Relaxed structures: P-3m1 Ba3MgNb2O9(0001) on P63mc ZnO(11-20)

2 cells of Ba3MgNb2O9(0001) on 2 of ZnO(11-20), with [2-1-10] along [1-100]; the film is strained by +4.2% and −2.8% in the plane and −0.1% along its normal. The learned potential PET-MAD placed the film on the substrate, for up to three pairs of terminations. DFT then relaxed up to 6 Å on each side of the interface, with the rest of the substrate held and the rest of the film rigid, and the same atoms of each slab alone.

The interface (18 Ba, 6 Mg, 12 Nb, 110 O and 56 Zn atoms), relaxed in r2SCAN+rVV10:
202
Lattice="0 5.5981 0 -10.4037 0 0 0 0 56" pbc="T T F"
O -7.161 0.98 6.651
O -1.96 0.98 6.651
O -9.762 4.628 6.653
O -4.56 4.628 6.653
Zn -5.339 0.711 6.896
Zn -0.137 0.711 6.896
Zn -7.939 4.895 6.899
Zn -2.737 4.895 6.899
Zn -7.803 1.911 8.221
Zn -2.601 1.911 8.221
Zn -5.202 3.692 8.22
Zn 0 3.692 8.22
O -9.773 1.843 8.272
O -4.571 1.843 8.272
O -7.171 3.761 8.271
O -1.97 3.761 8.271
O -7.186 0.95 9.869
Zn -5.211 0.916 9.902
O -1.984 0.95 9.869
Zn -0.009 0.916 9.902
O -9.786 4.651 9.87
Zn -7.811 4.683 9.904
O -4.584 4.651 9.87
Zn -2.61 4.683 9.904
O -9.776 1.866 11.491
Zn -7.801 1.866 11.491
O -4.574 1.866 11.491
Zn -2.599 1.866 11.491
Zn -10.402 3.732 11.491
O -7.175 3.732 11.491
Zn -5.2 3.732 11.491
O -1.974 3.732 11.491
Zn -10.402 0.933 13.107
O -7.175 0.933 13.107
Zn -5.2 0.933 13.107
O -1.974 0.933 13.107
O -9.776 4.665 13.107
Zn -7.801 4.665 13.107
O -4.574 4.665 13.107
Zn -2.599 4.665 13.107
O -9.776 1.866 14.723
Zn -7.801 1.866 14.723
O -4.574 1.866 14.723
Zn -2.599 1.866 14.723
Zn -10.402 3.732 14.723
O -7.175 3.732 14.723
Zn -5.2 3.732 14.723
O -1.974 3.732 14.723
Zn -10.402 0.933 16.339
O -7.175 0.933 16.339
Zn -5.2 0.933 16.339
O -1.974 0.933 16.339
O -9.776 4.665 16.339
Zn -7.801 4.665 16.339
O -4.574 4.665 16.339
Zn -2.599 4.665 16.339
O -9.776 1.866 17.955
Zn -7.801 1.866 17.955
O -4.574 1.866 17.955
Zn -2.599 1.866 17.955
Zn -10.402 3.732 17.955
O -7.175 3.732 17.955
Zn -5.2 3.732 17.955
O -1.974 3.732 17.955
Zn -10.402 0.933 19.571
O -7.175 0.933 19.571
Zn -5.2 0.933 19.571
O -1.974 0.933 19.571
O -9.776 4.665 19.571
Zn -7.801 4.665 19.571
O -4.574 4.665 19.571
Zn -2.599 4.665 19.571
O -9.776 1.866 21.187
Zn -7.801 1.866 21.187
O -4.574 1.866 21.187
Zn -2.599 1.866 21.187
Zn -10.402 3.732 21.187
O -7.175 3.732 21.187
Zn -5.2 3.732 21.187
O -1.974 3.732 21.187
O -7.152 0.881 22.748
Zn -10.381 0.918 22.802
Zn -5.175 0.919 22.81
O -1.949 0.966 22.794
O -9.765 4.646 22.838
Zn -7.789 4.624 22.824
O -4.574 4.647 22.806
Zn -2.608 4.708 22.765
Zn -7.777 1.806 24.321
Zn -2.598 2.024 24.301
O -9.75 1.841 24.438
O -4.557 1.864 24.409
O -7.188 3.664 24.43
O -1.908 3.861 24.384
Zn -10.346 3.733 24.5
Zn -5.198 3.733 24.478
Zn -2.64 5.01 25.844
O -7.121 0.769 25.896
Zn -0.039 0.842 25.991
O -1.952 1.239 26.004
O -4.525 4.648 26.016
Zn -5.145 0.874 26.069
Zn -7.711 4.525 26.142
O -9.734 4.604 26.21
Zn -2.907 2.624 27.109
Zn -7.898 1.873 27.171
O -1.995 4.183 27.48
O -9.754 1.76 27.639
O -4.464 1.794 27.633
O -7.181 3.504 27.697
Zn -0.224 3.541 27.72
Zn -5.424 3.187 28.556
Mg -9.892 0.44 29.104
Ba -3.152 0.28 29.576
O -0.225 4.297 29.643
O -5.56 4.661 29.877
O -8.125 0.388 29.964
O -2.889 3.124 30.027
O -5.75 1.884 30.102
Ba -8.231 3.189 30.118
O -0.56 1.572 30.194
Nb -6.442 0.378 30.949
Nb -1.327 3.122 30.978
O -1.996 4.686 32.15
O -4.638 0.379 32.215
Ba -4.686 3.173 32.234
O -7.24 4.557 32.241
O -7.311 1.723 32.314
O -9.833 3.21 32.271
Ba -9.911 0.374 32.398
O -2.093 1.911 32.378
Nb -2.951 0.385 33.508
Nb -8.135 3.165 33.535
Ba -6.364 0.375 34.61
O -1.296 0.377 34.574
O -8.97 1.797 34.565
O -3.76 1.756 34.568
O -6.497 3.176 34.574
Ba -1.162 3.174 34.61
O -8.962 4.555 34.568
O -3.768 4.596 34.565
Mg -9.858 0.376 35.795
Mg -4.656 3.175 35.795
O -8.022 0.374 37.02
Ba -2.947 0.376 36.98
O -5.549 1.755 37.022
O -0.347 1.796 37.023
Ba -8.148 3.175 36.98
O -2.82 3.173 37.02
O -5.549 4.595 37.023
O -0.347 4.554 37.022
Nb -6.388 0.375 38.059
Nb -1.186 3.174 38.059
Ba -9.857 0.375 39.326
O -4.658 0.375 39.324
O -7.256 1.776 39.33
O -2.055 1.774 39.325
O -9.86 3.174 39.324
Ba -4.655 3.175 39.326
O -7.257 4.573 39.325
O -2.054 4.575 39.33
Nb -2.923 0.375 40.594
Nb -8.125 3.174 40.594
O -1.296 0.377 41.637
O -8.97 1.797 41.628
O -3.76 1.756 41.63
O -6.497 3.176 41.637
O -8.962 4.555 41.63
O -3.768 4.596 41.628
Ba -6.364 0.375 41.672
Ba -1.162 3.174 41.672
Mg -9.858 0.376 42.857
Mg -4.656 3.175 42.857
Ba -2.947 0.376 44.042
Ba -8.148 3.175 44.042
O -8.022 0.374 44.082
O -5.549 1.755 44.085
O -0.347 1.796 44.086
O -2.82 3.173 44.082
O -5.549 4.595 44.086
O -0.347 4.554 44.085
Nb -6.387 0.377 45.141
Nb -1.164 3.176 45.128
Ba -4.61 3.177 46.222
Ba -9.862 0.376 46.449
O -4.701 0.379 46.412
O -7.195 1.779 46.399
O -2.067 1.785 46.419
O -9.885 3.176 46.394
O -7.194 4.569 46.398
O -2.072 4.554 46.425
Nb -2.848 0.379 47.723
Nb -8.13 3.175 47.718
Ba -6.524 0.376 48.613
O -8.941 1.789 48.588
O -8.928 4.566 48.594
O -1.282 0.366 48.656
Ba -0.944 3.177 48.726
O -3.724 1.742 48.781
O -6.474 3.165 48.836
O -3.759 4.637 48.781
Mg -4.693 3.179 49.375

The strained slab of P-3m1 Ba3MgNb2O9(0001) alone (18 Ba, 6 Mg, 12 Nb and 54 O atoms), relaxed in r2SCAN+rVV10:
90
Lattice="0 5.5981 0 -10.4037 0 0 0 0 33.6" pbc="T T F"
Mg -9.701 0.399 6.763
O -10.388 2.043 7.226
O -7.92 0.26 7.317
Ba -3.013 0.303 7.391
O -2.642 3.027 7.45
O -0.447 4.739 7.446
O -5.482 1.734 7.514
Ba -7.804 3.118 7.492
O -5.381 4.56 7.515
Nb -6.237 0.319 8.397
Nb -1.081 3.149 8.383
O -4.459 0.355 9.716
O -7.168 1.713 9.725
O -1.804 1.672 9.65
Ba -4.496 3.126 9.672
O -9.644 3.174 9.692
O -7.114 4.523 9.729
O -1.934 4.488 9.735
Ba -9.727 0.335 9.892
Nb -2.773 0.322 10.983
Nb -7.956 3.131 10.978
O -1.124 0.334 12.034
O -3.588 1.713 12.028
O -8.798 1.754 12.025
O -6.326 3.133 12.034
O -8.79 4.512 12.028
O -3.596 4.553 12.025
Ba -6.192 0.332 12.07
Ba -0.991 3.131 12.07
Mg -9.686 0.333 13.255
Mg -4.485 3.132 13.255
Ba -2.775 0.333 14.44
Ba -7.977 3.132 14.44
O -7.85 0.331 14.48
O -5.377 1.712 14.482
O -0.175 1.753 14.483
O -2.648 3.13 14.48
O -0.175 4.511 14.482
O -5.377 4.552 14.483
Nb -6.216 0.332 15.519
Nb -1.014 3.131 15.519
Ba -9.685 0.332 16.786
O -4.486 0.332 16.784
O -7.084 1.733 16.79
O -1.883 1.731 16.786
O -9.688 3.131 16.784
Ba -4.483 3.131 16.786
O -7.085 4.53 16.786
O -1.882 4.532 16.79
Nb -2.751 0.332 18.054
Nb -7.953 3.131 18.054
Ba -6.192 0.332 19.133
O -1.124 0.334 19.097
O -3.588 1.713 19.09
O -8.798 1.754 19.088
O -6.326 3.133 19.097
Ba -0.991 3.131 19.133
O -8.79 4.512 19.09
O -3.596 4.553 19.088
Mg -9.686 0.333 20.318
Mg -4.485 3.132 20.318
O -7.85 0.331 21.542
Ba -2.775 0.333 21.502
O -5.377 1.712 21.545
O -0.175 1.753 21.546
Ba -7.977 3.132 21.502
O -2.648 3.13 21.542
O -0.175 4.511 21.545
O -5.377 4.552 21.546
Nb -6.215 0.334 22.601
Nb -0.992 3.133 22.588
Ba -4.438 3.134 23.682
Ba -9.69 0.333 23.909
O -4.529 0.336 23.872
O -7.024 1.736 23.859
O -1.895 1.742 23.879
O -9.713 3.133 23.854
O -7.022 4.526 23.858
O -1.901 4.511 23.885
Nb -2.677 0.337 25.183
Nb -7.958 3.132 25.178
O -8.77 1.746 26.048
Ba -6.352 0.333 26.073
O -1.11 0.324 26.116
O -8.757 4.522 26.054
O -3.552 1.699 26.241
Ba -0.772 3.134 26.186
O -3.587 4.594 26.241
O -6.302 3.122 26.296
Mg -4.521 3.136 26.835
